Relaxed point defects in ZrAg4O5 (C2/m)

Each is one defect in a periodic cell, named by the atoms that it adds and removes. Nearby atoms may have rearranged, and its site needn't be the most stable one. Unless it was free, the lattice is the bulk crystal's, which may come from another functional.

One O vacancy (Ag40O49Zr10, net moment 2 μB), relaxed in r2SCAN:
99
Lattice="-1.6201 0 14.8096 4.8737 -8.0348 14.8789 4.8737 8.0348 14.8789" pbc="T T T"
O -0.199 0 3.866
Ag 1.71 0 6.08
O 1.142 -1.703 7.265
O 1.142 1.703 7.265
O 2.661 -3.086 10.123
O 2.675 0 10.142
O 2.661 3.086 10.123
Ag 0.584 0 10.464
O 2.896 -4.819 12.581
O 2.896 4.819 12.581
O 2.947 -1.593 12.681
O 2.947 1.593 12.681
Ag 0.898 -1.615 13.027
Ag 0.898 1.615 13.027
Ag 4.868 -4.816 14.895
Ag 4.882 -1.611 14.938
Ag 4.882 1.611 14.938
Ag 4.868 4.816 14.895
O 4.397 -6.444 16.246
O 4.397 6.444 16.246
O 4.393 -3.225 16.281
O 4.427 0 16.311
O 4.393 3.225 16.281
Ag 2.33 -3.2 16.639
Ag 2.33 3.2 16.639
Ag 2.38 0 16.712
O 0.338 0 17.078
Zr 5.73 -6.43 17.914
Zr 5.73 6.43 17.914
Zr 5.801 -3.226 17.951
Zr 5.77 0 18.021
Zr 5.801 3.226 17.951
O 4.71 -4.829 18.765
O 4.704 -1.636 18.777
O 4.704 1.636 18.777
O 4.71 4.829 18.765
Ag 2.686 -4.768 19.216
Ag 2.686 4.768 19.216
Ag 2.679 -1.633 19.256
Ag 2.679 1.633 19.256
O 0.597 -1.659 19.552
O 0.597 1.659 19.552
Ag 6.576 -4.832 20.901
Ag 6.576 4.832 20.901
Ag 6.474 -1.505 21.108
Ag 6.474 1.505 21.108
Ag 4.168 0 21.61
Ag 3.995 -6.436 22.214
O 6.107 -3.342 22.177
O 6.107 3.342 22.177
Ag 3.995 6.436 22.214
Ag 4.112 -3.145 22.256
Ag 4.112 3.145 22.256
O 2.119 -3.033 22.436
O 2.119 3.033 22.436
O 2.204 0 22.481
Ag 1.545 -4.78 23.615
Ag 1.545 4.78 23.615
Ag 1.595 -1.545 23.668
Ag 1.595 1.545 23.668
O 7.522 -1.548 25.004
O 7.522 1.548 25.004
Ag 5.449 -4.865 25.29
Ag 5.449 4.865 25.29
Ag 5.46 -1.596 25.366
Ag 5.46 1.596 25.366
O 3.419 -4.808 25.796
O 3.432 -1.597 25.827
O 3.432 1.597 25.827
O 3.419 4.808 25.796
Zr 2.395 -6.426 26.644
Zr 2.38 -3.207 26.648
Zr 2.38 3.207 26.648
Zr 2.395 6.426 26.644
Zr 2.435 0 26.739
O 7.847 0 27.563
Ag 5.736 -3.228 27.878
Ag 5.736 3.228 27.878
Ag 5.808 0 27.952
O 3.717 -6.416 28.297
O 3.692 -3.206 28.322
O 3.692 3.206 28.322
O 3.717 6.416 28.297
O 3.755 0 28.364
Ag 7.234 -1.583 31.576
Ag 7.234 1.583 31.576
O 5.139 -4.848 31.815
O 5.139 4.848 31.815
O 5.198 -1.598 31.949
O 5.198 1.598 31.949
Ag 7.529 0 34.229
O 5.509 -3.389 34.381
O 5.509 3.389 34.381
O 5.424 0 34.506
O 6.846 -1.498 37.274
O 6.846 1.498 37.274
Ag 6.395 0 38.541
O 8.284 0 40.647
Ag 8.124 0 44.553
